Relaxed structures from a DFT study of an O vacancy holding one H in amorphous In-Ga-Sn oxide (In:Ga:Sn = 4:1:1)

They can include metastable forms and reference structures, such as a clean host or a free molecule. Learned potentials proposed many of the starting structures, and made any amorphous part.

A periodic cell (Ga10HIn40O94Sn10, charge -1), relaxed in r2SCAN:
155
Lattice="12.4992 0 0 0 12.4992 0 0 0 12.4992" pbc="T T T"
In 5.833 10.031 0.057
O 11.933 8.414 0.197
Sn 3.811 0.146 0.251
O 7.655 10.875 0.61
H 0.182 6.329 0.667
O 3.054 10.841 0.703
O 10.229 10.787 0.846
O 4.854 4.832 0.911
In 3.689 6.645 0.93
In 10.164 7.928 1
In 7.235 1.407 1.21
In 12.231 10.417 1.171
O 1.476 3.344 1.359
O 2.19 8.322 1.405
O 5.476 0.157 1.474
In 3.858 3.071 1.63
O 6.887 6.941 1.554
Sn 0.626 1.397 1.7
O 11.155 2.021 1.77
O 2.725 1.072 1.885
In 7.152 4.663 1.927
O 9.652 6.099 1.913
O 8.686 3.143 1.985
In 10.569 4.173 1.984
O 5.342 9.722 2.193
In 0.666 7.133 2.304
Sn 8.765 10.812 2.325
O 5.983 2.923 2.438
O 8.941 8.734 2.44
O 0.362 11.942 2.416
O 8.442 0.342 2.528
O 2.254 5.676 2.579
O 11.849 8.868 2.584
In 3.146 9.888 2.564
Ga 5.994 8.076 2.743
O 12.264 5.069 2.829
O 4.428 7.159 2.901
Ga 1.34 3.982 3.221
Ga 8.619 6.98 3.283
In 5.654 11.71 3.394
In 9.551 1.825 3.47
O 3.237 3.403 3.646
O 0.827 2.119 3.673
O 3.565 11.666 3.703
O 7.821 5.319 3.908
O 7.447 10.782 3.904
O 10.221 10.781 3.86
In 3.649 5.602 4.109
In 2.78 1.16 4.168
O 7.079 7.8 4.199
O 10.581 3.689 4.413
O 0.196 7.371 4.435
Sn 11.022 8.84 4.391
O 2.369 9.367 4.354
In 12.167 11.772 4.405
O 5.509 0.971 4.515
O 10.053 7.062 4.478
In 6.128 2.941 4.595
O 10.869 0.826 4.718
In 11.686 5.602 4.813
O 8.167 2.599 5.011
O 5.39 4.883 4.961
O 0.901 4.38 5.158
Ga 6.507 6.341 5.239
O 1.366 12.433 5.408
O 12.326 9.953 5.543
In 11.957 2.387 5.569
In 8.719 11.104 5.603
In 9.049 4.548 5.683
In 1.629 8.041 5.756
In 2.814 10.947 5.753
O 2.79 6.299 5.871
O 9.79 9.281 5.95
O 4.975 11.053 5.889
O 3.464 1.266 6.187
O 5.266 7.402 6.244
Sn 5.325 0.465 6.509
O 7.891 6.216 6.481
O 7.488 0.037 6.57
O 10.82 5.36 6.665
O 6 2.366 6.837
Ga 1.642 4.22 6.845
O 1.01 2.468 6.968
In 8.456 8.105 7.011
O 3.001 9.159 6.986
In 5.305 9.318 6.991
O 7.402 9.913 6.982
In 8.275 1.93 7.1
O 10.448 1.994 7.152
Ga 4.136 6.232 7.246
O 8.361 3.928 7.544
O 0.327 7.906 7.477
In 11.364 9.83 7.499
O 10.182 11.6 7.46
Ga 2.066 0.975 7.573
O 3.232 4.54 7.665
O 5.591 5.214 7.873
O 2.926 11.778 7.87
In 4.825 3.264 8.33
O 0.769 5.008 8.325
In 11.431 6.441 8.312
O 10.122 8.197 8.363
O 0.468 0.32 8.508
In 7.43 11.436 8.537
O 5.583 0.056 8.552
Sn 10.956 0.696 8.576
Sn 7.398 5.386 8.578
O 7.114 7.619 8.694
In 1.89 8.863 8.743
O 3.208 1.911 8.822
O 3.577 7.109 8.886
O 5.359 9.893 9.01
O 8.411 0.9 9.064
O 0.149 10.17 9.107
Ga 12.4 3.84 9.537
O 9.012 5.994 9.501
Sn 4.071 11.542 9.543
O 6.729 3.545 9.631
O 11.613 2.265 9.798
In 2.593 5.438 9.82
In 8.699 8.286 10.048
O 8.49 10.417 9.972
In 5.296 7.998 10.059
O 2.929 10.022 10.124
O 11.577 5.413 10.159
O 4.043 3.924 10.254
O 1.156 7.941 10.509
In 0.634 12.143 10.508
O 10.892 12.337 10.46
Sn 7.857 2.101 10.568
Ga 2.892 2.348 10.601
O 1.414 3.618 10.675
Sn 11.874 8.952 10.709
O 2.698 0.278 10.838
O 6.054 6.175 10.792
O 9.427 3.175 10.855
In 9.74 5.147 11.285
O 5.071 11.636 11.379
In 5.691 4.223 11.508
O 6.93 8.573 11.452
In 9.229 11.429 11.61
O 9.126 7.187 11.845
O 0.555 10.47 11.763
In 10.856 1.934 11.882
O 2.519 5.855 11.879
In 2.362 9.168 11.925
O 6.471 2.277 11.978
O 8.793 0.921 12.06
O 4.349 8.319 12.086
O 3.811 2.129 12.234
Ga 7.221 6.817 12.2
O 0.23 0.971 12.268
O 7.671 4.946 12.401
O 11.261 4.119 12.49
In 0.809 4.765 12.457

A periodic cell (Ga10HIn40O94Sn10, charge -1), relaxed in HSE06:
155
Lattice="12.4992 0 0 0 12.4992 0 0 0 12.4992" pbc="T T T"
In 5.842 10.005 0.019
Sn 3.793 0.161 0.24
O 11.908 8.419 0.251
O 7.646 10.863 0.579
H 0.216 6.349 0.708
O 2.987 10.888 0.721
O 10.22 10.864 0.848
O 4.805 4.832 0.917
In 3.671 6.657 0.909
In 10.154 7.858 0.981
In 7.242 1.413 1.193
In 12.19 10.436 1.198
O 5.466 0.185 1.44
O 1.479 3.358 1.374
O 2.203 8.332 1.398
O 6.918 6.939 1.584
Sn 0.632 1.414 1.699
O 11.168 2.039 1.739
In 3.859 3.074 1.65
O 2.718 1.086 1.895
O 9.644 6.073 1.919
O 8.712 3.136 1.996
In 10.592 4.167 1.956
In 7.189 4.648 1.957
O 5.298 9.701 2.135
In 0.679 7.177 2.332
Sn 8.75 10.809 2.272
O 8.972 8.736 2.396
O 0.322 11.975 2.417
O 8.421 0.337 2.525
O 5.999 2.933 2.452
O 2.236 5.696 2.611
In 3.126 9.897 2.559
Ga 5.976 8.081 2.729
O 11.919 8.947 2.653
O 12.254 5.073 2.837
O 4.432 7.135 2.874
Ga 1.339 4.001 3.229
Ga 8.606 6.999 3.265
In 5.619 11.739 3.324
In 9.552 1.817 3.456
O 3.237 3.409 3.65
O 0.829 2.133 3.668
O 3.567 11.671 3.692
O 7.36 10.719 3.779
O 7.84 5.337 3.916
O 10.139 10.777 3.865
In 3.67 5.591 4.095
In 2.736 1.147 4.167
O 7.062 7.805 4.186
O 10.592 3.689 4.433
O 10.057 7.095 4.441
Sn 11.002 8.861 4.404
O 2.363 9.374 4.359
In 12.146 11.77 4.394
O 5.606 0.924 4.54
O 0.187 7.387 4.46
In 6.131 2.912 4.61
O 10.891 0.845 4.679
In 11.688 5.612 4.803
O 5.415 4.876 4.948
O 8.176 2.612 4.991
O 0.892 4.386 5.171
Ga 6.506 6.353 5.243
O 1.365 12.396 5.374
In 8.547 10.978 5.468
In 11.97 2.388 5.552
In 9.053 4.568 5.649
O 12.235 9.996 5.574
In 2.827 10.947 5.742
O 2.828 6.316 5.843
In 1.643 8.028 5.763
O 4.978 11.012 5.882
O 9.729 9.289 5.96
O 3.501 1.217 6.145
O 5.283 7.408 6.278
O 7.576 0.019 6.497
Sn 5.353 0.408 6.516
O 7.892 6.222 6.481
O 10.804 5.414 6.641
Ga 1.66 4.184 6.838
O 6.022 2.302 6.864
O 1.052 2.427 6.919
In 8.345 1.919 7.044
O 2.943 9.178 7.004
In 5.275 9.319 7.035
O 7.37 9.896 7.017
O 10.505 1.94 7.143
In 8.433 8.095 7.062
Ga 4.139 6.219 7.242
O 8.379 3.912 7.491
O 0.331 7.912 7.479
In 11.286 9.851 7.522
Ga 2.124 0.981 7.585
O 3.268 4.508 7.605
O 10.097 11.6 7.683
O 5.608 5.21 7.886
O 3.002 11.805 7.854
In 4.856 3.265 8.32
O 0.806 4.982 8.315
In 11.461 6.46 8.278
O 10.103 8.189 8.376
In 7.738 11.511 8.447
Sn 7.428 5.344 8.54
O 5.693 12.364 8.501
O 0.52 0.339 8.564
Sn 11.018 0.713 8.62
O 7.12 7.586 8.735
O 3.264 1.911 8.816
In 1.837 8.923 8.758
O 3.555 7.058 8.885
O 8.432 0.99 9.044
O 5.13 9.722 9.052
O 0.066 10.17 9.109
O 8.993 5.957 9.502
Sn 4.117 11.49 9.526
O 6.763 3.569 9.638
Ga 12.426 3.87 9.551
O 11.6 2.318 9.784
In 2.619 5.406 9.819
O 8.455 10.407 10.016
O 11.581 5.444 10.11
In 5.282 7.904 10.077
In 8.683 8.277 10.078
O 2.692 10.247 10.14
O 4.066 3.908 10.243
O 1.143 8.014 10.532
In 0.711 12.105 10.529
O 10.914 12.406 10.515
Sn 7.878 2.132 10.574
Ga 2.917 2.341 10.607
O 1.44 3.629 10.677
Sn 11.844 8.97 10.749
O 2.718 0.356 10.864
O 9.445 3.171 10.937
O 5.986 6.154 10.897
In 9.774 5.144 11.253
O 5.025 11.596 11.382
In 5.678 4.198 11.543
O 6.925 8.527 11.468
In 9.238 11.445 11.602
O 9.115 7.138 11.837
O 0.488 10.48 11.799
In 10.893 1.911 11.867
O 2.506 5.871 11.859
In 2.348 9.223 11.924
O 8.769 0.915 12.044
O 6.48 2.27 11.961
O 4.307 8.354 12.045
Ga 7.213 6.776 12.23
O 0.268 0.994 12.272
O 3.834 2.15 12.262
O 7.648 4.917 12.437
O 11.3 4.163 12.472
In 0.838 4.778 12.483

A periodic cell (Ga10In40O95Sn10), relaxed in r2SCAN:
155
Lattice="12.4992 0 0 0 12.4992 0 0 0 12.4992" pbc="T T T"
O 7.221 4.875 0.035
Ga 7.663 6.619 0.11
Sn 3.549 0.285 0.231
O 12.475 0.505 0.187
In 5.75 10.446 0.229
O 12.173 7.291 0.318
O 7.654 11.002 0.551
In 3.925 6.706 0.769
O 2.713 11.023 0.779
O 10.271 10.932 0.906
In 10.4 8.285 0.985
O 9.316 6.412 1.071
In 7.098 1.298 1.197
O 4.754 4.778 1.187
In 12.313 11.02 1.153
O 2.405 8.304 1.315
O 1.382 3.351 1.437
O 5.332 12.434 1.382
In 10.305 4.464 1.481
O 11.079 2.275 1.669
In 3.72 3.065 1.74
O 6.822 6.987 1.789
Sn 0.492 1.507 1.879
O 2.648 1.158 1.953
O 8.616 3.394 2.025
In 6.833 4.613 2.128
In 0.741 7.277 2.155
O 8.816 8.926 2.163
O 11.963 9.169 2.33
O 5.161 9.802 2.306
Sn 8.764 10.977 2.276
O 8.471 0.505 2.504
O 5.902 2.71 2.5
O 12.032 5.168 2.531
In 2.991 9.995 2.563
O 2.022 5.714 2.801
O 0.395 12.133 2.771
O 4.334 7.149 2.892
Ga 5.822 8.18 2.864
Ga 8.431 7.231 3.007
Ga 1.16 4.093 3.267
In 9.568 2.088 3.41
In 5.51 11.678 3.468
O 10.181 7.266 3.649
O 0.736 2.258 3.799
O 3.131 3.433 3.751
O 7.957 5.542 3.837
O 7.378 10.827 3.761
O 3.421 11.776 3.784
O 10.162 10.86 3.875
In 3.626 5.569 4.104
O 7.035 7.985 4.243
Sn 11.103 8.983 4.22
In 2.686 1.264 4.274
O 0.16 7.516 4.284
O 2.265 9.453 4.339
In 11.506 5.756 4.523
O 5.596 0.885 4.601
O 10.557 3.809 4.568
O 5.531 4.892 4.609
O 10.837 1.046 4.684
In 6.069 2.86 4.695
In 12.065 11.943 4.676
O 8.139 2.734 5.045
Ga 6.529 6.392 5.115
O 0.643 4.444 5.247
In 8.558 10.875 5.477
O 12.259 10.061 5.581
O 1.335 0.104 5.666
In 11.902 2.559 5.715
In 9.004 4.662 5.701
In 1.642 8.031 5.665
O 9.798 9.135 5.811
In 2.805 10.976 5.753
O 5.022 10.951 5.832
O 2.665 6.243 5.863
O 5.177 7.291 6.135
O 3.532 1.297 6.228
O 10.536 6.12 6.33
O 7.726 6.164 6.513
O 7.623 12.475 6.504
Sn 5.373 0.358 6.557
Ga 1.789 4.47 6.743
O 6.086 2.267 6.932
O 3.575 4.245 6.926
O 2.993 9.169 6.923
In 8.56 7.964 6.986
In 5.297 9.194 7.005
O 7.408 9.753 6.998
In 8.363 1.936 7.071
O 10.514 1.827 7.208
Ga 4.161 6.103 7.21
O 0.947 2.66 7.335
O 0.405 7.977 7.374
Ga 2.056 0.909 7.547
O 8.516 3.963 7.644
In 11.339 9.676 7.563
O 10.092 11.418 7.686
O 3.077 11.772 7.783
In 11.767 6.323 8.044
O 5.548 5.174 8.084
In 4.751 3.184 8.309
O 0.472 0.037 8.43
O 1.249 5.202 8.377
O 10.056 8.158 8.405
In 7.82 11.449 8.415
O 5.766 12.3 8.499
O 11.234 4.369 8.626
Sn 7.408 5.308 8.641
Sn 10.977 0.551 8.673
O 3.582 7.08 8.725
In 2.017 8.765 8.721
O 7.065 7.469 8.763
O 3.242 1.719 8.898
Ga 0.229 3.376 9.043
O 8.529 0.969 9.051
O 5.052 9.621 9.057
O 12.487 9.676 9.361
Sn 4.173 11.439 9.438
O 6.731 3.559 9.74
O 11.721 2.007 9.918
In 2.747 5.714 10.112
O 8.679 5.959 10.083
O 11.64 6.589 10.134
In 8.746 8.208 10.073
O 8.173 10.316 10.058
O 2.535 10.416 10.077
O 3.921 3.9 10.167
In 5.496 7.9 10.237
In 10.361 4.844 10.438
In 0.683 11.666 10.391
O 10.991 12.055 10.489
Sn 7.891 2.092 10.621
Ga 2.761 2.336 10.611
O 1.322 3.574 10.6
O 1.695 7.829 10.597
Sn 12.197 8.308 10.956
O 2.255 0.512 11.12
O 9.432 3.143 11.14
O 4.813 6.241 11.277
O 4.798 11.793 11.329
O 10.263 8.891 11.449
In 9.306 11.192 11.547
In 5.487 4.149 11.581
O 7.28 8.046 11.58
O 8.826 0.758 11.949
In 10.841 1.678 11.894
In 2.539 9.348 11.934
O 0.452 10.044 11.944
O 6.439 2.172 11.973
O 4.596 8.831 12.052
O 11.348 4.279 12.201
O 2.377 5.771 12.192
O 3.797 2.272 12.257
In 0.776 4.655 12.436

A periodic cell (Ga10HIn40O94Sn10, charge +1), relaxed in r2SCAN:
155
Lattice="12.4992 0 0 0 12.4992 0 0 0 12.4992" pbc="T T T"
O 7.497 4.939 0.014
In 5.919 10.079 0.086
H 11.714 5.959 0.193
Sn 3.772 0.144 0.281
O 7.759 10.852 0.601
In 3.886 6.686 0.759
In 10.363 7.887 0.839
O 2.728 10.98 0.763
O 10.321 11.402 1.034
In 7.224 1.32 1.135
O 4.85 4.785 1.077
In 12.296 10.923 1.176
O 11.438 2.346 1.304
O 2.278 8.232 1.301
O 5.468 0.06 1.447
O 1.628 3.307 1.388
In 3.935 3.024 1.732
O 7.027 7.199 1.673
Sn 0.724 1.427 1.772
In 10.51 4.212 1.848
O 9.577 6.092 1.799
O 8.718 3.087 1.93
O 2.81 1.108 1.964
In 7.118 4.554 2.001
In 0.662 7.216 2.192
O 5.219 9.788 2.187
Sn 8.817 10.903 2.315
O 9.259 8.839 2.41
O 11.99 9.144 2.357
O 6.003 2.797 2.512
In 3.048 9.875 2.521
O 8.305 0.375 2.612
O 12.256 5.102 2.652
O 2.175 5.731 2.683
O 0.451 12.121 2.703
O 4.475 7.133 2.832
Ga 5.943 8.207 2.821
Ga 8.537 7.07 3.089
Ga 1.349 4.072 3.225
In 5.564 11.711 3.434
In 9.391 1.877 3.524
O 0.847 2.232 3.696
O 3.256 3.468 3.715
O 3.431 11.663 3.721
O 7.357 10.682 3.774
O 7.742 5.399 3.865
O 10.145 10.905 3.954
In 3.676 5.651 4.084
In 2.784 1.215 4.214
O 10.495 3.765 4.248
O 7.074 7.902 4.234
Sn 10.924 8.929 4.152
O 9.989 7.12 4.304
O 0.104 7.475 4.277
O 2.437 9.245 4.336
O 5.332 0.935 4.603
O 10.923 1.032 4.586
In 11.572 5.699 4.6
In 12.097 11.872 4.596
In 5.981 2.901 4.697
O 8.057 2.624 4.961
O 5.362 4.915 5.063
O 0.725 4.383 5.187
Ga 6.495 6.406 5.203
In 8.982 4.624 5.527
O 12.264 9.956 5.49
In 8.495 10.91 5.511
O 1.35 0.017 5.637
In 11.921 2.591 5.554
In 1.501 8.026 5.706
In 2.759 10.895 5.655
O 4.979 11.025 5.803
O 2.659 6.205 5.931
O 9.737 9.22 5.912
O 3.386 1.556 6.198
O 5.205 7.412 6.255
O 7.567 0.003 6.51
O 10.785 5.391 6.485
O 7.856 6.273 6.484
Sn 5.101 0.415 6.636
Ga 1.587 4.586 6.81
O 5.972 2.255 6.916
In 8.356 1.887 6.988
O 2.872 9.181 6.956
In 5.201 9.348 7.007
O 10.55 1.953 7.107
In 8.426 8.117 7.132
O 7.31 9.86 7.098
O 0.932 2.685 7.266
O 8.238 3.871 7.29
Ga 4.156 6.223 7.269
O 0.269 7.872 7.448
In 11.286 9.744 7.447
Ga 2.053 0.975 7.484
O 10.15 11.552 7.619
O 3.241 11.914 7.69
O 3.134 4.609 7.804
O 5.59 5.209 7.976
In 11.284 6.385 8.234
In 4.772 3.282 8.27
O 0.589 5.041 8.444
Sn 7.527 5.31 8.449
O 0.544 0.275 8.54
O 10.014 8.305 8.497
In 7.704 11.613 8.459
Sn 10.971 0.651 8.596
O 5.704 12.415 8.581
In 1.909 8.776 8.731
O 3.278 1.849 8.792
O 3.584 7.119 8.885
Ga 0.341 3.232 8.995
O 7.217 7.367 8.967
O 5.011 9.702 9.049
O 8.642 1.113 9.051
O 9.405 5.569 9.084
O 12.429 9.9 9.227
Sn 4.107 11.529 9.549
O 11.517 2.296 9.771
O 7.035 3.79 9.792
In 2.659 5.442 9.836
O 2.493 10.392 10.03
In 5.321 7.922 10.132
O 8.275 10.556 10.053
In 8.665 8.488 10.228
O 4.135 3.872 10.25
O 11.483 6.707 10.325
In 0.758 11.792 10.45
O 1.485 3.404 10.524
O 11.049 12.279 10.493
Ga 3.051 2.243 10.588
Sn 8.14 2.291 10.648
O 1.444 7.893 10.576
Sn 12.029 8.59 10.73
O 2.708 0.33 10.87
In 9.874 5.308 11.055
O 9.684 3.302 11.398
O 5.506 6.296 11.43
O 4.953 11.551 11.424
O 6.916 8.561 11.502
O 10.293 9.271 11.536
In 5.702 4.178 11.596
In 9.366 11.313 11.64
O 8.969 7.02 11.757
In 10.989 1.572 11.853
O 6.577 2.225 11.892
O 2.506 5.766 11.9
In 2.428 9.303 11.918
O 0.415 10.102 11.891
O 8.896 0.872 11.969
O 4.352 8.571 12.06
O 3.894 2.13 12.279
In 1.062 4.43 12.333
Ga 7.165 6.809 12.346
O 0.309 0.454 12.498
O 11.562 5.006 12.462

A periodic cell (Ga10HIn40O94Sn10, charge +1), relaxed in HSE06:
155
Lattice="12.4992 0 0 0 12.4992 0 0 0 12.4992" pbc="T T T"
O 7.439 4.897 0.094
In 5.913 10.022 0.099
H 11.748 5.946 0.199
Sn 3.803 0.134 0.272
O 7.735 10.865 0.602
In 10.333 7.784 0.834
O 2.78 10.974 0.761
O 4.664 4.807 0.934
In 3.655 6.649 0.893
O 10.299 11.399 1.021
In 7.26 1.308 1.116
O 11.505 2.383 1.216
In 12.261 10.92 1.18
O 2.207 8.283 1.335
O 1.637 3.316 1.362
O 5.476 0.112 1.454
Sn 0.749 1.438 1.728
In 3.948 3.036 1.717
O 7.027 7.218 1.658
O 9.486 5.988 1.825
In 10.555 4.18 1.863
O 2.821 1.12 1.956
O 8.798 3.023 1.965
In 7.303 4.537 2.065
In 0.553 7.291 2.187
O 5.195 9.773 2.174
Sn 8.807 10.884 2.301
O 9.275 8.829 2.366
O 6.016 2.898 2.511
O 12.071 9.287 2.511
In 3.03 9.903 2.544
O 8.308 0.365 2.606
O 2.15 5.789 2.636
O 12.248 5.085 2.682
O 0.436 12.157 2.662
Ga 5.916 8.18 2.796
O 4.447 7.121 2.868
Ga 8.528 7.091 3.1
Ga 1.347 4.086 3.186
In 5.567 11.739 3.407
In 9.369 1.838 3.59
O 0.85 2.243 3.658
O 3.227 3.508 3.68
O 7.332 10.68 3.745
O 3.459 11.682 3.73
O 7.766 5.405 3.925
O 10.097 10.901 3.957
In 3.641 5.642 4.093
In 2.726 1.194 4.194
O 7.049 7.886 4.213
Sn 10.924 8.956 4.18
O 10.495 3.76 4.309
O 10.019 7.153 4.255
O 0.11 7.473 4.3
O 2.423 9.297 4.362
O 5.431 0.929 4.619
O 10.954 1.027 4.571
In 11.576 5.705 4.611
In 12.101 11.853 4.55
In 5.992 2.914 4.696
O 8.057 2.632 4.991
O 5.351 4.921 5.049
O 0.723 4.379 5.195
Ga 6.489 6.407 5.222
In 11.93 2.583 5.544
O 12.215 9.98 5.517
In 8.435 10.876 5.49
In 8.995 4.641 5.574
O 1.339 12.493 5.598
In 1.509 8.042 5.71
In 2.776 10.916 5.683
O 4.971 11.03 5.836
O 2.656 6.214 5.928
O 9.707 9.227 5.921
O 3.395 1.483 6.152
O 5.202 7.423 6.273
O 7.614 0 6.522
O 10.767 5.478 6.484
O 7.848 6.289 6.499
Sn 5.127 0.416 6.626
Ga 1.579 4.589 6.816
O 5.96 2.252 6.927
In 8.364 1.899 7.014
O 2.863 9.188 6.97
In 5.2 9.351 7.022
O 10.56 1.936 7.103
O 7.301 9.859 7.1
In 8.428 8.12 7.163
O 0.949 2.667 7.252
O 8.228 3.883 7.31
Ga 4.151 6.233 7.274
Ga 2.082 0.977 7.498
O 0.287 7.887 7.456
In 11.266 9.765 7.461
O 10.161 11.561 7.677
O 3.221 11.906 7.719
O 3.134 4.614 7.802
O 5.596 5.219 7.969
In 11.299 6.417 8.239
In 4.795 3.303 8.274
O 0.565 5.016 8.429
Sn 7.521 5.326 8.478
O 10.024 8.323 8.507
In 7.732 11.616 8.46
O 0.56 0.306 8.57
Sn 10.993 0.652 8.602
O 5.704 12.366 8.561
In 1.902 8.783 8.74
O 3.309 1.864 8.762
O 3.563 7.108 8.891
O 7.258 7.395 8.946
Ga 0.349 3.21 8.973
O 8.622 1.128 9.061
O 9.412 5.579 9.076
O 4.989 9.671 9.058
O 12.427 9.925 9.225
Sn 4.112 11.505 9.551
O 11.508 2.307 9.757
O 7.042 3.784 9.791
In 2.711 5.418 9.839
O 2.5 10.384 10.048
O 8.292 10.549 10.05
In 5.318 7.911 10.139
In 8.662 8.479 10.25
O 4.143 3.85 10.251
O 11.483 6.747 10.326
O 1.498 3.356 10.497
In 0.774 11.799 10.463
O 11.054 12.291 10.497
Ga 3.076 2.218 10.566
Sn 8.145 2.308 10.647
O 1.415 7.95 10.589
Sn 12.021 8.633 10.723
O 2.76 0.311 10.838
In 9.925 5.312 11.02
O 5.721 6.218 11.185
O 9.683 3.32 11.383
O 4.952 11.489 11.438
O 6.908 8.555 11.511
O 10.288 9.244 11.545
In 5.692 4.169 11.619
In 9.355 11.314 11.637
In 10.994 1.573 11.823
O 8.957 6.974 11.761
O 6.598 2.22 11.896
O 2.398 5.794 11.851
In 2.442 9.299 11.927
O 0.414 10.119 11.908
O 8.911 0.882 11.954
O 4.318 8.425 12.089
O 3.897 2.099 12.271
In 1.053 4.371 12.281
Ga 7.143 6.762 12.336
O 0.335 0.466 12.464
O 11.584 5.006 12.456

A periodic cell (Ga10HIn40O94Sn10, charge +1), relaxed in r2SCAN:
155
Lattice="12.4992 0 0 0 12.4992 0 0 0 12.4992" pbc="T T T"
O 7.44 4.911 0.08
In 5.963 10.049 0.09
Sn 3.783 0.15 0.278
O 7.834 10.742 0.616
In 10.467 7.439 0.741
In 3.844 6.688 0.76
O 2.644 11.025 0.765
In 12.494 11.169 1.045
O 10.429 11.32 1.029
O 4.797 4.803 1.068
In 7.26 1.315 1.152
O 1.585 3.388 1.335
O 2.241 8.26 1.287
O 5.493 0.04 1.425
O 11.354 2.227 1.371
In 3.908 3.057 1.716
O 7.112 7.328 1.675
Sn 0.736 1.543 1.767
In 10.526 4.153 1.772
O 8.713 3.02 1.926
O 9.465 5.962 1.888
O 2.827 1.161 1.968
H 11.328 9.383 1.982
In 7.177 4.509 2.055
In 0.589 7.202 2.106
O 5.197 9.791 2.172
Sn 8.895 10.861 2.309
O 5.982 2.801 2.519
O 9.523 8.787 2.458
O 12.135 9.504 2.511
In 3.039 9.872 2.507
O 8.352 0.325 2.604
O 12.232 5.064 2.659
O 2.139 5.807 2.688
O 0.504 12.239 2.7
O 4.495 7.142 2.816
Ga 5.956 8.231 2.827
Ga 8.538 7.073 3.121
Ga 1.35 4.121 3.221
In 5.579 11.705 3.407
In 9.425 1.846 3.528
O 0.86 2.286 3.702
O 3.236 3.529 3.693
O 7.358 10.613 3.708
O 3.449 11.659 3.697
O 7.699 5.387 3.909
O 10.115 10.901 4.011
In 3.674 5.674 4.07
In 2.753 1.2 4.193
O 0.022 7.515 4.205
O 10.482 3.737 4.268
O 7.074 7.899 4.252
Sn 10.858 8.9 4.256
O 2.369 9.277 4.313
O 9.923 7.073 4.41
In 12.107 11.841 4.544
O 5.388 0.907 4.607
O 10.952 1.013 4.604
In 11.546 5.682 4.573
In 5.971 2.896 4.703
O 8.055 2.6 4.949
O 5.33 4.91 5.096
O 0.723 4.422 5.18
Ga 6.494 6.387 5.219
In 8.985 4.611 5.543
O 12.224 9.948 5.518
In 8.41 10.875 5.486
In 11.922 2.6 5.554
In 2.775 10.898 5.642
O 1.355 12.495 5.605
In 1.463 8.03 5.663
O 4.989 11.002 5.791
O 2.648 6.233 5.916
O 9.688 9.225 5.958
O 3.399 1.537 6.16
O 5.207 7.403 6.262
O 10.81 5.355 6.484
O 7.849 6.253 6.51
O 7.547 12.474 6.513
Sn 5.126 0.393 6.63
Ga 1.589 4.608 6.793
O 5.964 2.241 6.925
O 2.874 9.177 6.925
In 8.35 1.862 6.97
In 5.185 9.335 7.013
O 10.535 1.948 7.103
O 7.293 9.838 7.112
O 0.934 2.692 7.239
In 8.405 8.091 7.179
O 8.222 3.844 7.293
Ga 4.155 6.211 7.265
O 0.279 7.863 7.424
Ga 2.068 0.991 7.46
In 11.256 9.771 7.463
O 10.112 11.555 7.683
O 3.27 11.927 7.684
O 3.142 4.61 7.778
O 5.591 5.213 8.004
In 11.305 6.385 8.206
In 4.773 3.283 8.277
O 0.606 5.044 8.431
O 0.539 0.287 8.491
Sn 7.532 5.276 8.47
O 10.031 8.294 8.506
In 7.75 11.578 8.472
Sn 10.962 0.671 8.601
O 5.731 12.39 8.591
In 1.934 8.747 8.704
O 3.234 1.886 8.778
O 3.575 7.105 8.887
O 8.633 1.087 9.04
Ga 0.369 3.233 8.984
O 7.241 7.337 8.992
O 9.428 5.552 9.06
O 5.015 9.674 9.058
O 12.453 9.916 9.185
Sn 4.132 11.517 9.549
O 11.53 2.313 9.76
O 7.013 3.757 9.802
In 2.653 5.418 9.844
O 2.511 10.382 9.994
In 5.334 7.895 10.139
O 8.303 10.507 10.074
O 4.13 3.866 10.254
O 11.539 6.706 10.295
In 8.699 8.428 10.265
In 0.792 11.79 10.358
O 1.473 3.448 10.532
O 11.082 12.285 10.502
Sn 8.084 2.218 10.642
Ga 3.018 2.259 10.591
O 1.448 7.92 10.571
Sn 12.041 8.607 10.681
O 2.736 0.319 10.835
In 10.006 5.205 10.98
O 9.621 3.222 11.364
O 5.513 6.281 11.435
O 4.942 11.503 11.447
O 6.942 8.513 11.509
O 10.322 9.172 11.54
In 5.683 4.161 11.623
O 8.995 6.884 11.745
In 9.426 11.245 11.654
In 10.965 1.58 11.846
O 0.425 10.133 11.834
O 6.549 2.19 11.911
O 2.462 5.785 11.898
In 2.441 9.32 11.897
O 8.873 0.796 11.966
O 4.355 8.568 12.068
O 3.88 2.123 12.268
In 0.893 4.575 12.318
Ga 7.174 6.774 12.376
O 0.377 0.564 12.459
O 11.425 4.938 12.486
